Relaxed structures from a DFT study of these cases:
- N on O's site with added H near the interface of amorphous SiO2 on amorphous InGaZnO4 (model 2)
- N on O's site near the interface of amorphous SiO2 on amorphous InGaZnO4 (model 2)

They can include metastable forms and reference structures, such as a clean host or a free molecule. Learned potentials proposed many of the starting structures, and made any amorphous part.

A periodic cell (Ga20HIn20NO149Si35Zn20, charge +3, net moment 1 μB), relaxed in HSE06:
246
Lattice="11 0 0 0 11 0 0 0 26.7144" pbc="T T T"
O 6.954 1.45 0.121
In 8.369 5.776 0.073
O 3.477 9.032 0.072
Zn 9.006 1.134 0.179
O 7.204 3.947 0.54
Zn 10.713 3.502 0.581
O 6.673 6.899 0.722
Zn 5.843 0.131 0.844
O 6.755 9.451 0.89
O 9.732 10.509 0.929
Ga 2.532 10.486 1.062
Zn 2.671 7.534 1.179
O 9.743 7.771 1.219
Zn 2.364 2.535 1.71
O 3.946 6.235 1.75
O 9.535 2.375 1.777
O 1.468 9.133 1.804
O 4.226 10.978 1.761
O 1.008 4.042 2.007
O 1.633 0.82 2.132
O 9.056 5.315 2.061
In 8.494 9.166 2.157
Zn 10.725 6.549 2.298
Zn 10.578 0.679 2.368
In 7.897 3.432 2.531
In 5.726 6.638 2.585
O 1.48 6.801 2.995
O 3.453 3.275 3.082
In 2.828 5.221 3.196
O 6.625 1.997 3.334
O 7.453 7.626 3.421
Ga 4.573 10.229 3.431
O 8.98 10.716 3.468
Ga 1.692 8.567 3.609
In 0.049 3.509 3.744
O 6.758 5.063 3.66
Ga 8.49 5.98 3.773
O 3.578 8.712 3.756
O 6.356 10.162 3.816
Zn 4.84 2.349 4.025
Ga 7.457 0.611 4.223
Zn 1.924 0.759 4.202
O 0.154 1.557 4.243
O 9.155 4.025 4.347
O 10.041 6.754 4.36
O 3.871 0.578 4.475
O 4.438 6.205 4.496
O 0.981 9.933 4.655
Zn 10.094 0.003 5.118
O 1.516 4.585 5.085
Zn 6.904 8.649 5.113
Ga 5.775 5.128 5.343
Ga 3.748 7.651 5.515
O 8.571 1.255 5.572
O 4.618 3.607 5.641
O 1.842 7.712 5.621
Ga 2.784 3.527 6.048
In 0.272 6.311 5.957
O 5.026 8.953 6.041
O 8.348 9.517 6.105
O 6.688 6.75 6.185
O 2.367 1.725 6.259
In 8.963 3.168 6.296
O 6.073 0.993 6.364
In 4.282 0.027 6.491
O 7.077 4.255 6.463
Ga 1.165 9.415 6.499
O 10.973 10.867 6.922
O 9.629 5.281 6.957
Zn 7.758 0.339 7.182
O 3.973 6.635 7.21
Ga 0.86 1.415 7.329
Zn 6.075 2.732 7.266
O 10.794 2.898 7.319
Ga 7.843 5.828 7.306
O 2.725 9.883 7.36
Zn 5.579 7.72 7.544
O 10.971 8.268 7.522
Ga 9.188 8.869 7.549
O 2.753 3.956 7.843
O 7.994 2.256 8.093
Zn 10.934 4.49 8.362
Ga 2.935 5.715 8.361
O 1.099 6.069 8.367
O 8.524 7.351 8.37
O 4.452 0.633 8.669
O 8.402 10.144 8.731
Zn 3.289 2.331 8.822
O 1.606 1.331 9.021
O 5.335 3.176 9.057
O 7.087 5.49 9.073
O 5.48 8.722 9.125
In 3.652 9.744 9.236
Ga 0.648 7.707 9.323
Ga 8.646 2.753 9.698
O 2.531 7.941 9.829
O 9.478 4.468 9.888
Ga 5.639 4.776 9.902
Ga 8.695 6.253 9.883
Zn 9.848 10.72 9.918
O 3.841 5.477 10.052
O 0.231 9.387 10.144
O 9.996 1.614 10.185
In 7.121 9.196 10.213
In 5.421 1.474 10.363
Ga 0.754 2.047 10.459
O 1.302 3.819 10.664
O 10.493 6.826 10.671
O 3.618 2.411 10.988
O 7.42 2.317 11.059
O 7.897 7.372 11.155
O 3.468 10.541 11.197
Ga 3.418 7.246 11.336
O 6.138 10.762 11.329
Ga 3.02 4.205 11.37
Zn 10.88 4.929 11.353
O 8.753 9.97 11.491
In 1.505 9.994 11.62
O 5.875 4.925 11.726
O 1.049 1.042 11.951
O 5.087 7.906 11.962
O 2.591 5.867 12.326
In 9.572 8.231 12.317
In 7.726 0.594 12.402
Zn 7.027 3.627 12.581
O 2.582 8.404 12.628
In 6.625 6.659 12.711
In 4.451 9.717 12.865
In 2.685 1.717 12.952
O 10.535 4.12 13.065
O 3.433 3.609 13.166
O 8.095 5.153 13.324
O 0.254 9.321 13.318
O 6.288 2.055 13.404
Zn 1.275 7.179 13.492
O 10.371 6.646 13.621
Si 9.644 5.177 13.824
O 7.96 8.052 13.793
O 2.492 10.796 13.877
O 8.893 0.768 13.991
In 3.559 5.315 14.198
O 5.684 10.709 14.223
O 5.381 6.347 14.469
Si 1.147 10.088 14.487
Si 5.785 1.246 14.707
O 1.841 2.518 14.981
O 0.179 0.176 15.176
O 4.282 1.719 15.171
O 2.218 6.566 15.179
Si 9.548 0.12 15.271
H 1.103 1.963 15.288
Si 8.155 8.289 15.384
O 8.756 3.495 15.555
N 9.367 4.664 15.647
O 4.108 8.325 15.641
O 1.551 9.024 15.623
O 8.97 9.647 15.627
Si 5.356 7.302 15.814
O 6.768 1.681 15.941
Si 3.163 2.541 15.972
O 6.675 8.169 16.044
O 8.998 7.12 16.14
Si 2.591 7.892 16.074
O 3.737 4.095 16.155
O 9.266 1.081 16.549
Si 8.15 2.201 16.567
O 5.019 6.252 16.994
Si 9.161 5.856 17.097
O 2.699 1.974 17.357
Si 4.51 4.804 17.471
O 2.55 7.653 17.639
O 5.743 3.876 17.89
O 7.846 5.354 17.851
O 8.054 2.772 18.043
O 10.342 6.066 18.142
O 0.539 0.795 18.37
Si 7.205 4.035 18.572
Si 1.804 1.779 18.692
O 3.495 4.889 18.68
O 1.256 3.199 19.211
Si 2.46 7.951 19.23
O 9.796 9.753 19.252
O 2.876 9.469 19.524
Si 10.722 0.064 19.582
O 0.975 7.507 19.643
O 2.836 1.096 19.72
Si 10.716 6.516 19.698
O 3.47 7.052 20.084
O 7.243 4.047 20.152
Si 3.637 5.466 20.211
O 9.762 1.131 20.339
O 9.56 7.408 20.394
O 10.996 5.126 20.477
Si 2.489 10.71 20.49
Si 1.117 3.958 20.646
Si 9.188 8.979 20.593
O 0.892 10.647 20.631
O 5.088 5.255 20.799
O 7.602 9.045 20.936
O 2.499 4.705 21.04
Si 6.355 4.513 21.44
O 0.855 2.805 21.736
Si 9.28 0.576 21.796
O 9.74 9.97 21.803
O 7.664 0.523 21.883
O 3.165 10.743 21.919
O 5.813 3.231 22.242
Si 7.138 9.997 22.199
O 7.2 5.531 22.311
O 5.548 9.862 22.26
O 9.948 1.477 22.945
Si 4.348 10.643 22.993
Si 0.368 2.231 23.166
O 8.756 7.417 23.348
O 9.529 5.001 23.395
O 4.918 1.071 23.472
Si 8.184 5.908 23.536
Si 5.291 2.623 23.629
O 7.755 9.723 23.679
O 1.319 1.211 24.007
O 3.921 3.341 24.169
O 0.38 3.469 24.178
O 0.883 5.981 24.262
O 3.784 9.86 24.273
Si 8.805 8.682 24.355
Si 10.704 4.885 24.473
O 6.443 2.875 24.748
O 3.18 7.306 24.757
O 10.245 9.189 24.796
O 7.5 5.674 24.944
Si 3.947 8.633 25.299
Si 2.016 6.346 25.354
O 5.534 8.331 25.415
Si 1.177 1.257 25.633
Si 3.432 3.509 25.694
O 8.112 8.207 25.771
O 2.718 4.941 25.893
O 10.183 4.894 26.029
O 10.767 1.826 26.181
O 2.355 2.346 26.234
O 1.499 10.798 26.245
Si 6.337 2.915 26.365
Si 6.685 8.233 26.512
O 1.288 7.133 26.567
O 4.726 3.169 26.659
In 10.982 9.012 26.7

A periodic cell (Ga20HIn20NO149Si35Zn20, charge +3, net moment 1 μB), relaxed in HSE06:
246
Lattice="11 0 0 0 11 0 0 0 26.7144" pbc="T T T"
In 10.983 9.008 0.009
In 8.386 5.752 0.084
O 3.501 9.009 0.106
Zn 9.03 1.124 0.212
O 6.982 1.428 0.162
Zn 10.759 3.492 0.547
O 7.227 3.918 0.543
O 6.701 6.876 0.746
Zn 5.868 0.111 0.89
O 6.766 9.429 0.908
O 9.742 10.506 0.973
Ga 2.549 10.461 1.083
Zn 2.667 7.522 1.184
O 9.736 7.779 1.233
Zn 2.405 2.488 1.708
O 3.938 6.226 1.744
O 9.599 2.4 1.827
O 1.468 9.106 1.813
O 4.24 10.955 1.786
O 1.062 4.024 1.967
O 9.077 5.296 2.056
O 1.655 0.789 2.155
In 8.485 9.163 2.201
Zn 10.72 6.555 2.289
Zn 10.594 0.629 2.404
In 7.894 3.406 2.539
In 5.712 6.631 2.59
O 1.455 6.774 3.044
O 3.491 3.256 3.057
In 2.818 5.184 3.164
O 6.64 1.974 3.355
O 7.435 7.613 3.431
Ga 4.575 10.199 3.455
O 8.948 10.702 3.515
In 10.996 3.429 3.613
O 6.755 5.042 3.635
Ga 1.671 8.552 3.621
Ga 8.475 5.97 3.749
O 3.553 8.694 3.781
O 6.358 10.135 3.829
Zn 4.851 2.328 4.016
Zn 1.935 0.746 4.248
O 0.162 1.525 4.236
Ga 7.413 0.603 4.334
O 9.178 4.037 4.341
O 9.997 6.803 4.327
O 3.884 0.562 4.491
O 4.429 6.184 4.49
O 0.975 9.908 4.675
O 1.52 4.537 5.016
Zn 6.931 8.639 5.139
Zn 10.1 10.978 5.126
Ga 5.782 5.11 5.325
Ga 3.732 7.632 5.518
O 8.628 1.262 5.597
O 4.636 3.587 5.634
O 1.797 7.678 5.665
In 0.294 6.194 5.78
Ga 2.792 3.523 6.023
O 5.036 8.93 6.03
O 2.357 1.734 6.248
O 6.684 6.731 6.161
O 8.362 9.514 6.175
O 6.165 0.943 6.267
In 9.02 3.166 6.294
O 7.127 4.241 6.412
Ga 1.158 9.407 6.533
In 4.349 10.993 6.482
O 9.681 5.284 6.913
O 10.986 10.888 6.916
Zn 7.839 0.342 7.229
Zn 6.134 2.699 7.198
O 3.954 6.649 7.196
Ga 0.868 1.425 7.344
Ga 7.869 5.821 7.254
O 2.745 9.88 7.325
O 10.818 2.918 7.358
Zn 5.583 7.692 7.537
Ga 9.212 8.88 7.628
O 0.019 8.402 7.728
O 2.734 3.992 7.802
O 8.036 2.24 8.099
O 8.568 7.303 8.32
Zn 10.939 4.53 8.362
Ga 2.927 5.738 8.364
O 1.107 6.066 8.509
O 4.48 0.641 8.59
Zn 3.301 2.377 8.765
O 8.407 10.117 8.829
O 1.619 1.331 9.035
O 5.433 3.177 8.95
O 7.062 5.503 9.011
O 5.458 8.731 9.09
In 3.635 9.764 9.201
Ga 0.672 7.736 9.397
Ga 8.629 2.733 9.732
Ga 5.61 4.762 9.838
Ga 8.645 6.22 9.84
O 2.507 8.008 9.889
O 9.453 4.47 9.954
O 3.877 5.565 10.013
Zn 9.776 10.749 10.087
O 10.01 1.632 10.199
In 5.377 1.498 10.322
In 7.036 9.181 10.268
Ga 0.779 2.036 10.478
O 0.089 9.337 10.518
O 3.657 2.576 10.733
O 10.472 6.848 10.658
O 1.209 3.808 10.845
O 7.386 2.235 11.075
O 7.914 7.365 11.104
O 3.469 10.561 11.12
Ga 3.542 7.204 11.301
O 6.042 10.77 11.333
Ga 2.984 4.11 11.438
Zn 10.909 5.074 11.35
O 8.609 10.002 11.607
O 5.909 4.897 11.671
In 1.607 10.006 11.745
O 5.236 7.909 11.905
O 0.959 1.023 11.991
In 9.681 8.292 12.103
O 2.755 5.813 12.344
Zn 6.95 3.544 12.536
In 7.543 0.55 12.551
O 2.741 8.377 12.626
In 6.715 6.565 12.673
In 4.509 9.743 12.759
O 3.164 3.407 13.198
O 8.216 4.861 13.272
O 10.757 5.723 13.316
O 6.239 2.082 13.527
O 10.322 3.185 13.501
Zn 1.415 7.04 13.47
O 0.3 8.847 13.491
In 1.843 1.826 13.602
H 9.796 2.37 13.675
O 8.294 7.714 13.704
Si 9.691 4.647 13.885
O 2.283 10.686 13.856
O 8.943 0.851 13.995
O 5.74 10.701 14.173
In 3.569 5.081 14.257
O 5.414 6.161 14.392
Si 1.101 9.831 14.583
Si 5.699 1.216 14.783
O 0.092 10.94 15.147
O 2.288 6.465 15.196
Si 9.49 0.038 15.264
O 4.206 1.587 15.285
Si 8.294 8.089 15.278
O 1.771 2.643 15.425
O 8.874 9.563 15.473
O 4.205 8.183 15.612
O 8.639 3.387 15.708
N 9.384 4.479 15.733
Si 5.434 7.136 15.72
O 6.78 7.979 15.818
O 1.646 8.922 15.779
O 6.711 1.563 16.034
Si 3.175 2.498 16.148
O 9.144 7.003 16.145
Si 2.706 7.765 16.113
O 3.911 4.02 16.217
O 9.202 0.921 16.591
Si 8.088 2.046 16.69
O 5.205 6.153 16.973
Si 9.261 5.748 17.136
Si 4.632 4.755 17.525
O 2.993 1.958 17.618
O 2.75 7.534 17.68
O 7.967 5.225 17.905
O 5.822 3.822 18.04
O 8.056 2.604 18.171
O 10.441 5.991 18.169
O 0.66 0.764 18.406
Si 7.3 3.942 18.673
O 3.571 4.928 18.688
Si 1.913 1.754 18.797
Si 2.56 7.917 19.245
O 9.817 9.741 19.239
O 1.317 3.177 19.262
O 2.971 9.444 19.509
Si 10.797 0.014 19.576
O 1.04 7.523 19.585
Si 10.81 6.504 19.708
O 2.838 1.072 19.927
Si 3.719 5.446 20.236
O 3.496 7.03 20.192
O 9.866 1.099 20.349
O 7.385 4.008 20.25
O 9.637 7.389 20.387
O 0.126 5.149 20.53
Si 2.519 10.614 20.544
Si 9.235 8.955 20.585
O 0.923 10.489 20.621
Si 1.209 3.944 20.688
O 5.199 5.242 20.753
O 7.647 9.006 20.934
O 2.622 4.635 21.076
Si 6.428 4.512 21.471
Si 9.335 0.547 21.788
O 0.901 2.808 21.781
O 9.773 9.937 21.807
O 7.716 0.498 21.851
O 3.149 10.553 21.994
Si 7.183 9.977 22.186
O 5.848 3.252 22.277
O 7.225 5.568 22.34
O 5.592 9.847 22.26
O 9.982 1.451 22.949
Si 4.383 10.598 23.009
Si 0.393 2.213 23.188
O 4.907 1.068 23.406
O 9.552 4.986 23.399
O 8.819 7.412 23.383
Si 5.301 2.603 23.632
Si 8.223 5.913 23.557
O 7.783 9.714 23.676
O 1.343 1.19 24.028
O 3.939 3.322 24.186
O 0.386 3.441 24.215
O 0.912 5.959 24.261
O 3.88 9.873 24.348
Si 8.832 8.689 24.373
Si 10.727 4.872 24.476
O 6.451 2.811 24.765
O 3.185 7.309 24.773
O 10.26 9.221 24.824
O 7.528 5.663 24.958
Si 3.979 8.612 25.334
Si 2.031 6.332 25.363
O 5.554 8.265 25.446
Si 1.197 1.232 25.651
Si 3.451 3.494 25.709
O 8.132 8.207 25.783
O 2.74 4.928 25.902
O 10.206 4.893 26.032
O 10.785 1.797 26.203
O 2.374 2.327 26.249
O 1.519 10.775 26.266
Si 6.353 2.882 26.379
Si 6.712 8.208 26.534
O 1.288 7.109 26.577
O 4.744 3.148 26.676

A periodic cell (Ga20HIn20NO149Si35Zn20, charge +2), relaxed in HSE06:
246
Lattice="11 0 0 0 11 0 0 0 26.7144" pbc="T T T"
In 10.992 9.045 0.019
O 6.966 1.441 0.13
In 8.379 5.745 0.061
O 3.517 9.049 0.114
Zn 9.021 1.155 0.189
O 7.231 3.93 0.523
Zn 10.738 3.516 0.568
O 6.735 6.898 0.743
Zn 5.864 0.124 0.875
O 6.78 9.451 0.903
O 9.744 10.547 0.961
Ga 2.551 10.515 1.076
Zn 2.673 7.564 1.193
O 9.767 7.829 1.268
Zn 2.379 2.56 1.694
O 3.971 6.27 1.724
O 4.239 0.009 1.78
O 9.553 2.411 1.775
O 1.462 9.17 1.8
O 1.028 4.079 1.986
O 1.648 0.851 2.136
O 9.074 5.333 2.052
In 8.504 9.208 2.204
Zn 10.736 6.56 2.291
Zn 10.582 0.713 2.387
In 7.904 3.442 2.541
In 5.742 6.671 2.581
O 3.48 3.317 3.036
O 1.494 6.832 2.978
In 2.85 5.254 3.17
O 6.626 2.025 3.352
O 7.467 7.653 3.443
Ga 4.567 10.259 3.454
O 8.949 10.764 3.506
O 6.766 5.087 3.636
Ga 1.645 8.601 3.611
In 0.052 3.548 3.712
Ga 8.502 6.001 3.765
O 3.532 8.76 3.757
O 6.354 10.184 3.805
Zn 4.836 2.388 4.008
Zn 1.925 0.796 4.213
O 0.165 1.605 4.226
Ga 7.408 0.65 4.316
O 9.166 4.053 4.338
O 10.057 6.763 4.364
O 3.866 0.623 4.479
O 4.443 6.255 4.453
O 0.95 9.98 4.645
Zn 10.099 0.061 5.116
O 1.525 4.616 5.056
Zn 6.908 8.688 5.13
Ga 5.77 5.165 5.316
Ga 3.719 7.711 5.471
O 8.603 1.299 5.598
O 4.611 3.654 5.614
O 1.777 7.76 5.611
In 0.29 6.278 5.952
O 5.019 9.006 6.001
Ga 2.786 3.583 6.056
O 6.662 6.771 6.168
O 8.329 9.557 6.166
O 6.128 1 6.273
O 2.373 1.785 6.273
In 8.998 3.203 6.304
O 7.097 4.275 6.398
In 4.301 0.077 6.492
Ga 1.132 9.464 6.504
O 10.979 10.941 6.907
O 9.63 5.292 6.955
O 3.92 6.708 7.105
Zn 7.795 0.373 7.226
Zn 6.112 2.75 7.206
O 10.826 2.954 7.331
Ga 7.829 5.842 7.272
O 2.713 9.931 7.311
Ga 0.874 1.463 7.357
Zn 5.536 7.746 7.507
Ga 9.155 8.909 7.627
O 10.971 8.425 7.672
O 2.743 4.062 7.831
O 8.009 2.274 8.086
Ga 2.929 5.835 8.334
O 1.067 6.117 8.333
O 8.533 7.332 8.329
Zn 10.917 4.526 8.407
O 4.434 0.688 8.609
Zn 3.283 2.457 8.813
O 8.343 10.135 8.825
O 5.395 3.219 8.95
O 7.083 5.471 9.02
O 1.612 1.382 9.055
O 5.41 8.762 9.067
In 3.59 9.797 9.195
Ga 0.628 7.756 9.363
Ga 8.59 2.745 9.731
Ga 8.644 6.221 9.835
O 2.454 8.009 9.823
O 9.451 4.459 9.947
Ga 5.586 4.801 9.857
O 3.982 5.784 9.889
Zn 9.696 10.744 10.107
O 9.965 1.621 10.159
In 5.373 1.541 10.321
In 6.967 9.163 10.289
Ga 0.716 2.016 10.497
O 0.034 9.338 10.5
O 10.466 6.826 10.627
O 3.679 2.656 10.777
O 1.125 3.802 10.84
O 7.357 2.238 11.062
O 7.903 7.36 11.097
O 3.407 10.55 11.116
Ga 3.57 7.179 11.237
O 5.979 10.786 11.297
Zn 10.792 5.035 11.43
Ga 2.826 3.983 11.615
O 8.543 9.986 11.61
O 5.925 4.899 11.68
In 1.556 9.993 11.747
O 5.248 7.948 11.895
O 0.887 1.009 12.011
In 9.647 8.284 12.096
O 2.854 5.74 12.309
In 7.453 0.529 12.559
Zn 7.008 3.557 12.562
O 2.696 8.304 12.554
In 6.726 6.558 12.681
In 4.446 9.749 12.764
O 8.345 4.837 13.138
O 10.821 5.666 13.345
O 2.862 3.364 13.362
Zn 1.407 6.981 13.435
O 6.163 2.117 13.49
O 0.268 8.812 13.463
O 10.367 3.128 13.574
H 9.748 2.36 13.665
O 8.299 7.699 13.714
In 1.459 1.816 13.771
O 2.249 10.636 13.826
O 8.931 0.899 13.898
Si 9.721 4.626 14.001
O 5.75 10.724 14.117
In 3.561 5.049 14.279
O 5.394 6.156 14.363
Si 1.064 9.793 14.552
Si 5.699 1.234 14.774
O 0.059 10.955 15.036
Si 9.45 0.11 15.199
O 2.283 6.462 15.178
O 4.213 1.548 15.315
Si 8.28 8.139 15.283
O 8.787 9.657 15.397
O 4.174 8.202 15.548
O 1.712 2.459 15.629
O 8.374 3.564 15.637
N 9.433 4.577 15.725
Si 5.407 7.151 15.678
O 6.744 8.002 15.771
O 1.589 8.905 15.771
O 6.747 1.549 15.98
Si 2.686 7.771 16.083
Si 3.188 2.431 16.197
O 3.878 3.99 16.207
O 9.158 7.181 16.23
O 9.252 1.058 16.479
Si 8.121 2.196 16.558
O 5.142 6.167 16.92
Si 9.265 5.767 17.027
Si 4.623 4.754 17.496
O 3.123 1.956 17.708
O 2.77 7.569 17.651
O 7.971 5.307 17.876
O 5.834 3.858 18
O 8.085 2.658 18.09
O 10.435 6.008 18.113
O 0.728 0.77 18.417
Si 7.336 3.993 18.596
O 3.577 4.943 18.673
Si 1.975 1.765 18.827
Si 2.557 7.94 19.214
O 9.836 9.778 19.224
O 1.359 3.188 19.26
O 1.038 7.543 19.537
O 2.969 9.467 19.492
Si 10.83 0.036 19.569
Si 10.798 6.521 19.627
O 2.849 1.087 20.004
O 7.385 4.036 20.188
Si 3.727 5.475 20.213
O 3.498 7.058 20.163
O 9.904 1.126 20.343
O 9.648 7.416 20.351
O 0.133 5.181 20.481
Si 9.251 8.977 20.559
O 0.929 10.489 20.635
Si 2.525 10.608 20.562
Si 1.217 3.986 20.663
O 5.205 5.283 20.744
O 7.663 9.035 20.921
O 2.629 4.676 21.065
Si 6.451 4.538 21.417
O 7.742 0.527 21.848
Si 9.361 0.571 21.774
O 0.901 2.864 21.773
O 9.781 9.956 21.795
O 3.156 10.494 22.011
O 5.868 3.29 22.248
Si 7.213 10.004 22.176
O 7.259 5.582 22.299
O 5.622 9.88 22.264
O 10.003 1.475 22.941
Si 4.403 10.621 23.003
Si 0.407 2.254 23.174
O 4.889 1.116 23.351
O 9.567 5.005 23.397
O 8.835 7.43 23.374
Si 8.235 5.931 23.531
Si 5.305 2.643 23.595
O 7.808 9.736 23.67
O 1.362 1.233 24.014
O 3.948 3.367 24.164
O 0.404 3.474 24.214
O 0.917 5.997 24.262
Si 8.855 8.706 24.364
O 3.938 9.931 24.376
Si 10.74 4.902 24.475
O 6.45 2.831 24.739
O 3.186 7.369 24.763
O 10.283 9.234 24.823
O 7.527 5.684 24.929
Si 3.998 8.653 25.343
Si 2.042 6.382 25.357
O 5.565 8.273 25.456
Si 1.208 1.279 25.636
Si 3.46 3.539 25.687
O 8.154 8.225 25.776
O 2.762 4.98 25.885
O 10.214 4.92 26.031
O 10.793 1.832 26.191
O 2.375 2.384 26.235
O 1.541 10.824 26.248
Si 6.352 2.9 26.355
Si 6.736 8.23 26.529
O 1.302 7.151 26.573
O 4.749 3.186 26.654

A periodic cell (Ga20HIn20NO149Si35Zn20, charge +2), relaxed in HSE06:
246
Lattice="11 0 0 0 11 0 0 0 26.7144" pbc="T T T"
In 10.973 9.016 0.016
O 6.947 1.44 0.118
In 8.366 5.759 0.091
O 3.482 9.023 0.094
Zn 9.004 1.13 0.186
O 7.203 3.933 0.54
Zn 10.706 3.498 0.583
O 6.687 6.896 0.738
Zn 5.852 0.131 0.878
O 6.756 9.448 0.902
O 9.728 10.516 0.952
Ga 2.529 10.488 1.068
Zn 2.662 7.528 1.191
O 9.735 7.786 1.254
Zn 2.348 2.535 1.709
O 3.956 6.235 1.744
O 9.521 2.375 1.76
O 1.456 9.138 1.801
O 4.223 10.975 1.768
O 1.001 4.042 2.001
O 1.633 0.82 2.131
O 9.06 5.308 2.068
In 8.48 9.181 2.197
Zn 10.713 6.548 2.318
Zn 10.562 0.691 2.387
In 7.892 3.411 2.547
In 5.73 6.634 2.597
O 1.484 6.803 2.965
O 3.453 3.28 3.06
In 2.833 5.225 3.194
O 6.613 1.981 3.341
O 7.462 7.61 3.44
Ga 4.567 10.213 3.433
O 8.936 10.733 3.495
Ga 1.674 8.561 3.611
O 6.757 5.049 3.652
In 0.056 3.528 3.754
Ga 8.497 5.96 3.791
O 3.561 8.703 3.753
O 6.35 10.139 3.805
Zn 4.826 2.342 4.005
Zn 1.923 0.764 4.214
O 0.15 1.567 4.216
Ga 7.391 0.615 4.327
O 9.153 4.02 4.346
O 10.057 6.721 4.39
O 3.873 0.567 4.474
O 4.436 6.2 4.489
O 0.966 9.936 4.638
Zn 10.089 0.005 5.101
O 1.522 4.596 5.064
Zn 6.907 8.638 5.126
Ga 5.774 5.112 5.336
Ga 3.733 7.649 5.513
O 8.612 1.27 5.586
O 4.619 3.593 5.618
O 1.817 7.711 5.603
Ga 2.783 3.535 6.03
In 0.272 6.293 6.021
O 5.033 8.938 6.027
O 8.344 9.511 6.126
O 6.145 0.948 6.245
O 2.348 1.739 6.213
O 6.678 6.73 6.174
In 8.992 3.174 6.312
O 7.086 4.237 6.436
In 4.329 0 6.476
Ga 1.149 9.415 6.488
O 10.968 10.87 6.894
O 9.617 5.253 6.983
Zn 7.818 0.339 7.209
Zn 6.113 2.687 7.218
O 3.95 6.646 7.185
Ga 0.861 1.408 7.307
O 10.832 2.913 7.309
Ga 7.828 5.809 7.303
O 2.728 9.872 7.308
Zn 5.573 7.691 7.543
O 10.973 8.302 7.569
Ga 9.178 8.865 7.58
O 2.765 3.983 7.809
O 8.012 2.225 8.078
O 1.069 6.069 8.309
Zn 10.941 4.459 8.429
Ga 2.92 5.743 8.362
O 8.53 7.326 8.355
O 4.478 0.623 8.589
Zn 3.298 2.352 8.758
O 8.387 10.12 8.768
O 1.628 1.278 8.98
O 5.447 3.156 8.988
O 7.027 5.527 9.047
O 5.453 8.729 9.094
In 3.61 9.739 9.192
Ga 0.629 7.703 9.355
Ga 8.606 2.697 9.718
O 2.51 7.892 9.785
O 9.405 4.433 9.906
Ga 5.604 4.742 9.883
Ga 8.649 6.222 9.869
O 3.838 5.496 10.024
Zn 9.796 10.695 10.018
O 10.011 1.594 10.099
In 7.061 9.169 10.24
O 0.173 9.341 10.285
In 5.35 1.494 10.361
Ga 0.775 2.034 10.388
O 1.21 3.841 10.55
O 3.606 2.54 10.726
O 10.467 6.772 10.656
O 7.399 2.254 11.084
O 7.874 7.335 11.145
O 3.401 10.525 11.1
Ga 2.933 4.139 11.336
Ga 3.427 7.228 11.311
O 6.037 10.751 11.32
Zn 10.806 4.88 11.366
O 8.651 9.945 11.534
O 5.881 4.883 11.712
In 1.491 10.056 11.709
O 0.924 1.095 11.943
O 5.102 7.914 11.918
O 2.607 5.839 12.301
In 9.566 8.182 12.277
In 7.574 0.541 12.482
Zn 7.026 3.59 12.599
O 2.598 8.407 12.606
In 6.592 6.613 12.703
In 4.424 9.772 12.767
O 3.108 3.472 13.118
O 10.564 3.992 13.09
O 8.124 5.089 13.337
O 0.195 9.181 13.338
O 6.186 2.081 13.421
Zn 1.298 7.14 13.454
In 1.795 1.912 13.551
O 10.396 6.527 13.588
Si 9.666 5.075 13.834
O 7.956 7.982 13.752
O 2.252 10.8 13.868
O 8.843 0.744 13.982
In 3.477 5.146 14.194
O 5.598 10.736 14.185
O 5.3 6.254 14.433
Si 1.018 9.976 14.538
Si 5.633 1.276 14.715
O 0.045 0.047 15.213
O 4.141 1.715 15.208
O 2.182 6.483 15.167
Si 9.43 0.085 15.294
Si 8.1 8.229 15.343
O 1.692 2.765 15.371
O 8.447 3.559 15.599
O 4.051 8.261 15.601
O 8.84 9.612 15.634
N 9.534 4.489 15.716
O 1.481 8.923 15.656
Si 5.299 7.24 15.756
O 6.648 1.654 15.948
H 10.387 3.944 15.898
O 6.608 8.125 15.952
Si 3.102 2.586 16.092
O 8.933 7.046 16.09
Si 2.555 7.806 16.062
O 3.815 4.11 16.194
O 9.156 1.069 16.544
Si 8.04 2.204 16.544
O 5.058 6.261 17.011
Si 9.188 5.818 17.066
O 2.911 1.999 17.547
Si 4.542 4.823 17.504
O 2.563 7.595 17.636
O 7.922 5.291 17.872
O 5.752 3.905 17.981
O 7.992 2.688 18.071
O 10.38 6.105 18.091
O 0.609 0.808 18.393
Si 7.237 4 18.602
O 3.499 4.933 18.695
Si 1.871 1.793 18.757
O 1.278 3.213 19.237
Si 2.475 7.957 19.212
O 9.792 9.782 19.232
O 2.883 9.485 19.478
Si 10.751 0.07 19.57
O 0.983 7.535 19.634
Si 10.727 6.541 19.658
O 2.818 1.111 19.872
O 3.474 7.084 20.111
O 7.289 4.059 20.187
Si 3.648 5.495 20.224
O 9.805 1.142 20.343
O 0.003 5.154 20.448
O 9.561 7.425 20.351
Si 2.481 10.668 20.516
Si 9.192 8.995 20.567
O 0.883 10.582 20.63
Si 1.127 3.992 20.652
O 5.103 5.276 20.804
O 7.608 9.055 20.927
O 2.505 4.742 21.059
Si 6.369 4.532 21.444
Si 9.3 0.581 21.787
O 0.847 2.854 21.755
O 9.738 9.97 21.794
O 7.683 0.533 21.876
O 3.141 10.603 21.954
O 5.816 3.254 22.247
Si 7.159 10.007 22.197
O 7.198 5.555 22.329
O 5.57 9.869 22.273
O 9.96 1.479 22.945
Si 4.352 10.625 23
Si 0.371 2.248 23.172
O 4.876 1.09 23.415
O 9.53 5.004 23.403
O 8.772 7.423 23.365
Si 8.189 5.918 23.549
Si 5.277 2.628 23.618
O 7.773 9.732 23.678
O 1.329 1.225 24.004
O 3.917 3.353 24.169
O 0.375 3.472 24.201
O 0.884 5.986 24.263
O 3.835 9.882 24.323
Si 8.816 8.691 24.368
Si 10.704 4.893 24.482
O 6.429 2.852 24.744
O 3.175 7.323 24.757
O 10.253 9.2 24.817
O 7.505 5.678 24.957
Si 3.959 8.632 25.323
Si 2.014 6.358 25.356
O 5.539 8.301 25.436
Si 1.181 1.26 25.632
Si 3.43 3.519 25.696
O 8.118 8.217 25.779
O 2.723 4.955 25.892
O 10.185 4.903 26.037
O 10.768 1.819 26.18
O 2.352 2.358 26.232
O 1.513 10.803 26.239
Si 6.333 2.905 26.363
Si 6.696 8.229 26.528
O 1.283 7.138 26.568
O 4.724 3.173 26.657
